Relaxed surfaces of Fe6IrSi (P4/mmm)

Miller indices refer to the conventional cell with roughly a = 4.1 Å, c = 5.9 Å. A slab's termination, or an adsorbate's site, needn't be the most stable one. Unless it was free, the lattice is the bulk crystal's, which may come from another functional.

A (100) slab (18 Fe, 3 Ir and 3 Si atoms, net moment 51 μB), relaxed in r2SCAN with the first 8 atoms held:
24
Lattice="4.0927 0 0 0 5.7719 0 0 0 24.5518" pbc="T T F"
Si 2.046 0 11.253
Fe 0 1.41 11.253
Fe 2.046 2.886 11.253
Fe 0 4.361 11.253
Fe 0 0 13.299
Fe 2.046 1.41 13.299
Ir 0 2.886 13.299
Fe 2.046 4.361 13.299
Si 2.046 0 7.239
Fe 0 1.391 7.152
Fe 0 4.381 7.152
Fe 2.046 2.886 7.25
Fe 0 0 9.229
Fe 2.046 1.413 9.237
Ir 0 2.886 9.197
Fe 2.046 4.358 9.237
Fe 2.046 2.886 15.348
Si 2.046 0 15.394
Fe 0 1.412 15.357
Fe 0 4.36 15.357
Fe 0 0 17.279
Ir 0 2.886 17.347
Fe 2.046 1.429 17.462
Fe 2.046 4.343 17.462

A (001) slab (12 Fe, 2 Ir and 2 Si atoms, net moment 35.3 μB), relaxed in r2SCAN with the first 8 atoms held:
16
Lattice="4.0927 0 0 0 4.0927 0 0 0 24.4534" pbc="T T F"
Ir 0 0 10.046
Fe 2.046 2.046 10.046
Fe 2.046 0 11.521
Fe 0 2.046 11.521
Fe 0 0 12.932
Si 2.046 2.046 12.932
Fe 2.046 0 14.342
Fe 0 2.046 14.342
Fe 0 0 7.216
Si 2.046 2.046 7.309
Fe 2.046 0 8.533
Fe 0 2.046 8.533
Fe 2.046 2.046 15.821
Ir 0 0 15.888
Fe 2.046 0 17.295
Fe 0 2.046 17.295

A (112) slab (36 Fe, 6 Ir and 6 Si atoms, net moment 102.3 μB), relaxed in r2SCAN:
48
Lattice="5.788 0 0 0 8.174 0 0 0 24.5837" pbc="T T F"
Fe 1.411 4.095 7.132
Fe 4.377 4.095 7.132
Fe 1.423 8.128 7.145
Fe 4.365 8.128 7.145
Ir 0 2.026 7.248
Si 0 6.111 7.239
Fe 2.894 2.111 7.348
Fe 2.894 6.067 7.272
Fe 0 4.09 9.211
Si 2.894 4.063 9.174
Fe 1.462 6.074 9.213
Fe 4.326 6.074 9.213
Fe 0 8.126 9.246
Ir 2.894 8.16 9.21
Fe 1.429 2.046 9.268
Fe 4.359 2.046 9.268
Fe 1.456 4.038 11.232
Fe 4.332 4.038 11.232
Si 0 2.002 11.301
Fe 2.894 2.007 11.29
Ir 0 6.1 11.28
Fe 2.894 6.122 11.292
Fe 1.449 8.162 11.287
Fe 4.339 8.162 11.287
Si 2.894 0.002 13.282
Fe 1.445 2.016 13.297
Fe 4.343 2.016 13.297
Fe 0 4.056 13.292
Ir 2.894 4.077 13.304
Fe 0 8.171 13.293
Fe 1.438 6.14 13.352
Fe 4.35 6.14 13.352
Fe 2.894 2.051 15.338
Fe 1.465 8.131 15.316
Fe 4.323 8.131 15.316
Ir 0 2.018 15.373
Fe 1.432 4.104 15.371
Fe 4.356 4.104 15.371
Si 0 6.115 15.41
Fe 2.894 6.088 15.373
Fe 0 8.066 17.236
Fe 0 4.111 17.312
Si 2.894 4.067 17.345
Ir 2.894 8.152 17.336
Fe 1.471 2.05 17.439
Fe 4.317 2.05 17.439
Fe 1.483 6.083 17.451
Fe 4.305 6.083 17.451

A (113) slab (42 Fe, 7 Ir and 7 Si atoms, net moment 120.8 μB), relaxed in r2SCAN with the first 20 atoms held:
56
Lattice="5.788 0 0 2.894 10.4255 0 0 0 25.162" pbc="T T F"
Fe 4.341 7.591 10.738
Fe 7.235 7.591 10.738
Fe 2.894 9.613 11.165
Ir 5.788 9.613 11.165
Fe 1.447 1.21 11.593
Fe 4.341 1.21 11.593
Si 2.894 3.195 11.967
Fe 5.788 3.195 11.967
Fe 1.447 5.181 12.34
Fe 4.341 5.181 12.34
Ir 2.894 7.203 12.768
Fe 5.788 7.203 12.768
Fe 4.341 9.225 13.195
Fe 7.235 9.225 13.195
Fe 2.894 0.785 13.569
Si 5.788 0.785 13.569
Fe 1.447 2.771 13.942
Fe 4.341 2.771 13.942
Fe 2.894 4.793 14.37
Ir 5.788 4.793 14.37
Fe 2.894 10.395 7.274
Si 2.894 0.072 7.354
Fe 1.442 2.014 7.522
Fe 4.346 2.014 7.522
Ir 2.894 4.02 8.012
Fe 5.788 4.074 8.131
Fe 4.299 6.066 8.338
Fe 7.277 6.066 8.338
Fe 5.788 8.046 8.749
Si 2.894 8.034 8.793
Fe 4.32 9.987 9.141
Fe 7.256 9.987 9.141
Fe 2.894 1.593 9.595
Ir 5.788 1.61 9.566
Fe 1.464 3.629 9.998
Fe 4.324 3.629 9.998
Si 5.788 5.61 10.336
Fe 2.894 5.63 10.364
Fe 4.35 6.825 14.792
Fe 7.226 6.825 14.792
Fe 2.894 8.786 15.176
Si 5.788 8.8 15.208
Fe 1.433 0.365 15.529
Fe 4.355 0.365 15.529
Fe 5.788 2.409 15.944
Ir 2.894 2.422 15.999
Fe 1.461 4.454 16.465
Fe 4.327 4.454 16.465
Si 2.894 6.437 16.723
Fe 5.788 6.472 16.694
Fe 4.301 8.374 17.213
Fe 7.275 8.374 17.213
Fe 5.788 10.352 17.404
Ir 2.894 10.411 17.527
Fe 1.439 1.973 17.929
Fe 4.349 1.973 17.929

A (111) slab (48 Fe, 8 Ir and 8 Si atoms, net moment 138 μB), relaxed in r2SCAN:
64
Lattice="5.788 0 0 0 12.9135 0 0 0 24.668" pbc="T T F"
Fe 0 0.051 7.297
Si 2.894 12.833 7.365
Fe 1.434 10.966 7.788
Fe 4.354 10.966 7.788
Fe 1.529 4.484 8.039
Fe 4.259 4.484 8.039
Fe 2.894 2.304 8.268
Ir 0 2.602 8.463
Ir 2.894 9.037 8.476
Fe 0 9.103 8.545
Fe 1.44 7.036 8.976
Fe 4.348 7.036 8.976
Fe 1.404 0.577 9.121
Fe 4.384 0.577 9.121
Fe 0 5.148 9.848
Si 0 11.571 9.763
Fe 2.894 11.593 9.756
Si 2.894 5.233 9.94
Fe 1.478 3.242 10.366
Fe 4.309 3.242 10.366
Fe 1.465 9.678 10.4
Fe 4.323 9.678 10.4
Ir 2.894 1.268 11.04
Ir 0 7.711 10.977
Fe 2.894 7.677 11.012
Fe 0 1.306 11.075
Fe 1.428 5.786 11.749
Fe 4.36 5.786 11.749
Fe 1.438 12.218 11.679
Fe 4.35 12.218 11.679
Si 0 3.867 12.334
Fe 2.894 3.876 12.338
Fe 0 10.306 12.33
Si 2.894 10.315 12.334
Fe 1.466 8.396 12.919
Fe 4.322 8.396 12.919
Fe 1.456 1.964 12.989
Fe 4.332 1.964 12.989
Ir 0 0.001 13.628
Fe 2.894 12.875 13.593
Fe 0 6.505 13.656
Ir 2.894 6.471 13.691
Fe 1.429 4.503 14.268
Fe 4.359 4.503 14.268
Fe 1.415 10.94 14.302
Fe 4.372 10.94 14.302
Si 0 8.949 14.728
Fe 2.894 9.033 14.82
Fe 0 2.589 14.912
Si 2.894 2.611 14.905
Fe 1.49 0.691 15.547
Fe 4.298 0.691 15.547
Fe 1.454 7.146 15.692
Fe 4.334 7.146 15.692
Fe 2.894 5.079 16.123
Ir 0 5.145 16.192
Ir 2.894 11.58 16.205
Fe 0 11.878 16.4
Fe 1.365 9.698 16.629
Fe 4.423 9.698 16.629
Fe 1.46 3.216 16.88
Fe 4.328 3.216 16.88
Si 0 1.349 17.303
Fe 2.894 1.217 17.371

A (102) slab (30 Fe, 5 Ir and 5 Si atoms, net moment 86.3 μB), relaxed in r2SCAN with the first 16 atoms held:
40
Lattice="4.0927 0 0 0 10.0158 0 0 0 24.9867" pbc="T T F"
Si 2.046 1.654 10.724
Fe 2.046 4.139 10.698
Fe 2.046 6.662 10.724
Fe 2.046 9.184 10.751
Fe 0 2.467 11.877
Ir 0 4.989 11.904
Fe 0 7.512 11.93
Fe 0 9.997 11.904
Fe 2.046 0.794 13.056
Fe 2.046 3.317 13.083
Fe 2.046 5.84 13.11
Si 2.046 8.325 13.083
Fe 0 9.138 14.236
Ir 0 1.645 14.262
Fe 0 4.167 14.289
Fe 0 6.652 14.262
Fe 0 9.053 7.184
Ir 0 1.543 7.301
Fe 0 4.041 7.303
Fe 0 6.519 7.263
Si 2.046 5.079 8.208
Fe 2.046 2.602 8.265
Fe 2.046 7.528 8.261
Fe 2.046 0.043 8.4
Fe 0 5.788 9.5
Ir 0 8.322 9.538
Fe 0 0.835 9.594
Fe 0 3.309 9.567
Fe 2.046 0.002 15.385
Fe 2.046 2.544 15.42
Si 2.046 5.041 15.391
Fe 2.046 7.519 15.378
Fe 0 3.291 16.646
Fe 0 5.732 16.633
Fe 0 0.795 16.739
Ir 0 8.298 16.669
Fe 2.046 6.737 17.565
Si 2.046 1.863 17.673
Fe 2.046 4.279 17.724
Fe 2.046 9.446 17.722

A (201) slab (36 Fe, 6 Ir and 6 Si atoms, net moment 103.4 μB), relaxed in r2SCAN with the first 18 atoms held:
48
Lattice="4.0927 0 0 0 12.2478 0 0 0 25.8923" pbc="T T F"
Fe 0 2.059 11.017
Fe 2.046 8.183 11.017
Si 2.046 3.389 11.489
Fe 0 9.513 11.489
Fe 0 4.718 11.96
Fe 2.046 10.842 11.96
Fe 2.046 6.109 12.453
Ir 0 12.233 12.453
Fe 2.046 1.376 12.946
Fe 0 7.499 12.946
Fe 0 2.705 13.417
Si 2.046 8.829 13.417
Fe 2.046 4.034 13.889
Fe 0 10.158 13.889
Ir 0 5.425 14.382
Fe 2.046 11.549 14.382
Fe 0 0.692 14.875
Fe 2.046 6.816 14.875
Fe 0 3.568 7.331
Si 2.046 4.916 7.672
Fe 0 10.871 7.791
Fe 0 6.1 8.107
Fe 2.046 0.053 8.178
Ir 0 1.37 8.604
Fe 2.046 7.421 8.646
Fe 2.046 2.764 8.921
Fe 0 8.771 9.067
Si 2.046 10.055 9.26
Fe 0 4.083 9.621
Fe 0 11.483 10.021
Fe 2.046 5.392 10.079
Fe 2.046 0.725 10.54
Ir 0 6.781 10.539
Si 2.046 2.009 15.317
Fe 0 8.146 15.334
Fe 2.046 9.515 15.743
Fe 0 3.349 15.823
Fe 2.046 4.731 16.268
Ir 0 10.894 16.411
Fe 2.046 0.061 16.759
Fe 0 6.184 16.931
Fe 0 1.355 17.172
Si 2.046 7.577 17.183
Fe 0 8.738 17.722
Fe 2.046 2.658 17.76
Fe 2.046 10.122 17.995
Ir 0 4.043 18.164
Fe 2.046 5.457 18.541

A (312) slab (54 Fe, 9 Ir and 9 Si atoms, net moment 155.8 μB), relaxed in r2SCAN:
72
Lattice="8.174 0 0 -0.0227 10.0157 0 0 0 23.794" pbc="T T F"
Fe 2.049 0.642 7.244
Fe 6.143 5.702 7.244
Fe 2.03 5.759 7.176
Fe 6.173 0.689 7.252
Fe 6.208 3.213 7.265
Ir 6.142 8.183 7.304
Fe 1.986 3.248 7.386
Si 2.003 8.218 7.352
Fe 0.012 9.3 8.249
Ir 4.099 1.705 8.262
Si 0.041 1.791 8.283
Fe 4.156 4.239 8.268
Fe 8.117 4.267 8.331
Fe 4.048 6.722 8.336
Fe 0.043 6.754 8.336
Fe 4.054 9.214 8.257
Fe 6.191 2.494 9.505
Ir 2.06 5.018 9.536
Fe 2.03 2.486 9.575
Si 6.148 4.956 9.632
Fe 2.073 7.542 9.598
Fe 6.071 7.465 9.575
Fe 2.042 10.014 9.571
Fe 6.076 9.994 9.554
Fe 0.019 0.87 10.68
Fe 4.079 0.857 10.69
Fe 4.115 3.348 10.712
Fe 0.003 3.357 10.732
Fe -0.003 5.845 10.725
Fe 4.115 5.879 10.693
Ir -0.019 8.365 10.703
Si 4.041 8.401 10.748
Si 2.049 1.677 11.897
Ir 6.136 1.677 11.897
Fe 2.043 4.149 11.892
Fe 6.158 4.19 11.905
Fe 2.038 6.685 11.897
Fe 6.125 6.685 11.897
Fe 2.032 9.221 11.902
Fe 6.092 9.18 11.889
Si 0.035 4.969 13.046
Fe 8.158 0.006 13.082
Fe 0.02 2.497 13.104
Fe 4.08 2.484 13.114
Ir 4.094 5.005 13.091
Fe 4.079 7.525 13.069
Fe 8.135 7.491 13.101
Fe 4.073 10.012 13.062
Fe 2.069 0.868 14.219
Fe 2.034 3.356 14.223
Fe 6.173 3.376 14.24
Fe 2.002 5.827 14.196
Fe 6.179 5.905 14.219
Si 6.102 8.414 14.162
Fe 6.082 0.86 14.289
Ir 2.016 8.352 14.258
Ir 0 1.649 15.532
Si 4.058 1.564 15.511
Fe 4.064 4.07 15.545
Fe 0.022 4.155 15.537
Fe 0.028 6.648 15.458
Fe 4.033 6.616 15.458
Fe 4.133 9.103 15.463
Fe 8.093 9.131 15.526
Fe 2.113 0.106 16.408
Si 2.072 5.152 16.442
Fe 6.064 0.141 16.529
Fe 2.05 2.712 16.55
Fe 6.099 2.665 16.542
Ir 6.108 5.187 16.49
Fe 6.107 7.668 16.549
Fe 2.046 7.611 16.618
